Relaxed structures from a DFT study of the aqueous cleavage of the Si-O bond of SiF-O at a corner of the cage Si4O6, whose other corners bear H (a cluster model of SiO2) by HF2⁻; 3 further explicit waters

They can include metastable forms and fragments. Learned potentials proposed many of the starting structures.

The reactants' complex (3 F, 10 H, 9 O and 4 Si atoms, charge -1, singlet), relaxed in B3LYP-D4 in a continuum of water:
26
pbc="F F F"
F -3.348 -0.531 -0.114
Si -2.039 0.096 -0.719
O -2.476 1.058 -1.988
Si -1.273 1.852 -2.812
O -0.46 2.701 -1.641
Si 0.116 1.874 -0.325
O 1.051 0.661 -0.974
Si 0.377 -0.358 -2.101
O -0.219 0.654 -3.271
O -0.975 -0.974 -1.357
O -1.211 1.085 0.292
F -1.339 -1.638 1.49
F -0.967 -0.32 3.32
O 1.515 0.805 3.069
O 0.933 -2.691 0.663
O 2.756 -0.674 1.013
H -1.754 2.671 -3.913
H 0.81 2.709 0.639
H 1.29 -1.374 -2.599
H 2.5 -0.106 0.266
H 0.622 0.408 3.153
H -1.155 -0.952 2.431
H 1.084 -3.473 1.215
H 0.067 -2.319 0.97
H 2.139 -1.443 0.927
H 1.958 0.279 2.366

The products' complex (3 F, 10 H, 9 O and 4 Si atoms, charge -1, singlet), relaxed in B3LYP-D4 in a continuum of water:
26
pbc="F F F"
F 1.011 -0.227 -2.146
Si 2.085 0.383 -1.05
O 2.641 -0.596 0.175
Si 2.253 -0.875 1.734
O 1.551 0.52 2.285
Si 0.225 0.989 1.398
O -0.869 -0.228 1.621
Si -0.585 -1.848 1.787
O 1.065 -2.012 1.806
O -1.261 -2.684 0.578
O 0.716 1.026 -0.145
F 3.329 -0.147 -2.064
F 2.66 1.91 -1.21
O -3.073 0.692 -1.066
O -1.073 2.451 -1.716
O -1.501 -1.458 -1.735
H 3.418 -1.271 2.519
H -0.334 2.258 1.857
H -1.122 -2.344 3.057
H -1.12 3.352 -1.364
H -0.642 -1.038 -1.924
H -3.146 0.686 -0.099
H -0.37 2.006 -1.19
H -2.419 1.407 -1.265
H -1.336 -2.252 -0.33
H -2.102 -0.701 -1.515

An intermediate (3 F, 10 H, 9 O and 4 Si atoms, charge -1, singlet), relaxed in B3LYP-D4 in a continuum of water:
26
pbc="F F F"
F -1.965 2.108 -0.909
Si -2.007 0.498 -0.622
O -3.085 -0.277 0.418
Si -2.661 -1.586 1.307
O -1.816 -2.574 0.266
Si -0.466 -1.978 -0.491
O 0.502 -1.42 0.742
Si -0.222 -0.275 1.727
O -1.523 -1.066 2.396
O -0.838 0.84 0.716
O -0.952 -0.642 -1.316
F -3.072 0.366 -1.921
F 3.08 1.973 1.042
O 1.508 0.755 -2.271
O 1.122 2.534 -0.232
O 3.085 -0.496 -0.31
H -3.787 -2.262 1.939
H 0.205 -2.965 -1.326
H 0.703 0.235 2.733
H 3.216 0.312 0.227
H 2.127 0.257 -1.685
H 0.661 0.281 -2.176
H 1.266 2.024 -1.073
H 2.228 2.242 0.516
H 0.359 2.059 0.181
H 2.333 -0.943 0.121

An intermediate (3 F, 10 H, 9 O and 4 Si atoms, charge -1, singlet), relaxed in B3LYP-D4 in a continuum of water:
26
pbc="F F F"
F 1.895 -0.066 -0.109
Si 0.58 -1.187 -0.082
O -0.786 -2.314 -0.14
Si -2.074 -2.398 0.822
O -1.524 -2.477 2.396
Si -0.436 -1.277 2.796
O -1.301 0.137 2.591
Si -1.857 0.388 1.046
O -2.84 -0.915 0.737
O -0.572 0.276 0.048
O 0.728 -1.283 1.683
F 1.684 -2.458 -0.283
F 0.482 -1.021 -1.801
O 2.262 2.573 0.07
O 0.648 1.07 -3.429
O 0.066 2.324 -1.262
H -3 -3.49 0.524
H 0.028 -1.418 4.176
H -2.575 1.656 0.924
H 1.553 1.211 -3.748
H 2.285 1.588 0.099
H 3.058 2.838 -0.416
H -0.231 1.472 -0.723
H 0.672 0.221 -2.927
H 0.938 2.591 -0.81
H 0.317 1.957 -2.183

An intermediate (3 F, 10 H, 9 O and 4 Si atoms, charge -1, singlet), relaxed in B3LYP-D4 in a continuum of water:
26
pbc="F F F"
F 2.167 0.046 1.077
Si 1.265 -0.263 -0.316
O 0.2 -0.744 -1.626
Si -0.727 0.173 -2.574
O 0.242 1.38 -3.19
Si 1.111 2.224 -2.045
O -0.064 2.899 -1.069
Si -1.07 1.81 -0.323
O -1.789 0.971 -1.562
O -0.111 0.75 0.471
O 1.904 1.145 -1.144
F 2.492 -1.269 -0.893
F -0.297 0.753 2.874
O 0.552 -1.742 0.611
O 0.678 -1.766 3.268
O -2.049 -2.173 0.229
H -1.435 -0.548 -3.63
H 1.952 3.251 -2.656
H -2.049 2.467 0.541
H -2.481 -2.489 1.039
H 0.69 -1.768 1.603
H -0.424 -1.894 0.454
H 0.37 -0.839 3.354
H 1.572 -1.773 3.644
H -0.192 0.742 1.852
H -2.507 -1.344 0.013
